Relaxed structures: Ir(001) on ZnF2(110) (rutile structure)

The metal film is strained to fit the substrate, and the learned potential PET-MAD placed it. DFT then relaxed the substrate's upper half and the film's two nearest planes, with the rest of the film rigid.

The substrate's slab alone (48 F and 24 Zn atoms), relaxed in r2SCAN+rVV10:
72
Lattice="0 -6.2368 0 13.2453 -3.1184 0 0 0 28.0662" pbc="T T F"
F 3.311 -6.24 5.5
F 9.934 -6.24 5.5
F 3.311 -3.122 5.5
F 9.934 -3.122 5.5
F 7.85 -7.797 6.633
Zn 9.934 -7.799 6.641
F 12.017 -7.797 6.632
F 1.227 -4.679 6.633
Zn 3.311 -4.681 6.641
F 5.394 -4.679 6.632
F 7.85 -4.679 6.633
Zn 9.934 -4.681 6.641
F 12.017 -4.679 6.632
F 1.227 -1.56 6.633
Zn 3.311 -1.562 6.641
F 5.394 -1.561 6.632
Zn 6.622 -6.238 6.827
Zn -0.001 -3.12 6.827
Zn 6.622 -3.12 6.827
Zn -0.001 -0.001 6.827
F 3.312 -6.238 8.071
F 9.934 -6.238 8.071
F 3.312 -3.119 8.071
F 9.934 -3.12 8.071
F 6.622 -6.237 8.789
F 0 -3.119 8.789
F 6.622 -3.119 8.789
F 0 0 8.789
F 8.628 -7.796 10.085
F 11.24 -7.796 10.085
Zn 3.311 -6.237 10.085
Zn 9.934 -6.237 10.085
Zn 0 -4.678 10.085
F 2.005 -4.678 10.085
F 4.617 -4.678 10.085
Zn 6.623 -4.678 10.085
F 8.628 -4.678 10.085
F 11.24 -4.678 10.085
Zn 3.311 -3.118 10.085
Zn 9.934 -3.118 10.085
Zn 0 -1.559 10.085
F 2.005 -1.559 10.085
F 4.617 -1.559 10.085
Zn 6.623 -1.559 10.085
F 6.623 -6.237 11.38
F 0 -3.119 11.38
F 6.623 -3.119 11.38
F 0 0 11.38
F 3.31 -6.238 12.099
F 9.932 -6.238 12.099
F 3.31 -3.12 12.099
F 9.932 -3.12 12.099
Zn 6.62 -6.237 13.34
Zn 13.243 -6.237 13.34
Zn 6.62 -3.119 13.34
Zn 13.243 -3.119 13.34
F 7.848 -7.797 13.535
Zn 9.932 -7.798 13.528
F 12.015 -7.797 13.536
F 1.226 -4.678 13.535
Zn 3.309 -4.68 13.528
F 5.393 -4.678 13.536
F 7.848 -4.678 13.535
Zn 9.932 -4.68 13.528
F 12.015 -4.678 13.536
F 1.226 -1.56 13.535
Zn 3.309 -1.561 13.528
F 5.393 -1.56 13.536
F 3.308 -6.239 14.668
F 9.931 -6.239 14.668
F 3.308 -3.121 14.668
F 9.931 -3.121 14.668

The strained film alone (44 Ir atoms), relaxed in r2SCAN+rVV10:
44
Lattice="0 -6.2368 0 13.2453 -3.1184 0 0 0 28.0662" pbc="T T F"
Ir 11.357 -8.643 17.073
Ir 7.744 -7.226 17.073
Ir 10.152 -6.092 17.073
Ir 4.132 -5.808 17.073
Ir 12.561 -4.958 17.073
Ir 6.54 -4.674 17.073
Ir 0.52 -4.391 17.073
Ir 8.948 -3.54 17.073
Ir 2.928 -3.257 17.073
Ir 5.336 -2.123 17.073
Ir 1.724 -0.705 17.073
Ir 9.551 -7.934 18.872
Ir 11.959 -6.8 18.872
Ir 5.939 -6.517 18.872
Ir 8.347 -5.383 18.872
Ir 2.326 -5.099 18.872
Ir 10.755 -4.249 18.872
Ir 4.735 -3.965 18.872
Ir 13.164 -3.115 18.872
Ir 7.143 -2.831 18.872
Ir 1.122 -2.548 18.872
Ir 3.531 -1.414 18.872
Ir 11.357 -8.642 20.787
Ir 7.745 -7.225 20.787
Ir 10.153 -6.091 20.787
Ir 4.133 -5.807 20.787
Ir 12.562 -4.957 20.787
Ir 6.541 -4.673 20.787
Ir 0.52 -4.39 20.787
Ir 8.949 -3.539 20.787
Ir 2.929 -3.256 20.787
Ir 5.337 -2.122 20.787
Ir 1.725 -0.704 20.787
Ir 9.551 -7.933 22.704
Ir 11.96 -6.799 22.704
Ir 5.939 -6.516 22.704
Ir 8.347 -5.382 22.704
Ir 2.327 -5.099 22.704
Ir 10.755 -4.248 22.704
Ir 4.735 -3.965 22.704
Ir 13.164 -3.114 22.704
Ir 7.143 -2.831 22.704
Ir 1.122 -2.547 22.704
Ir 3.531 -1.413 22.704
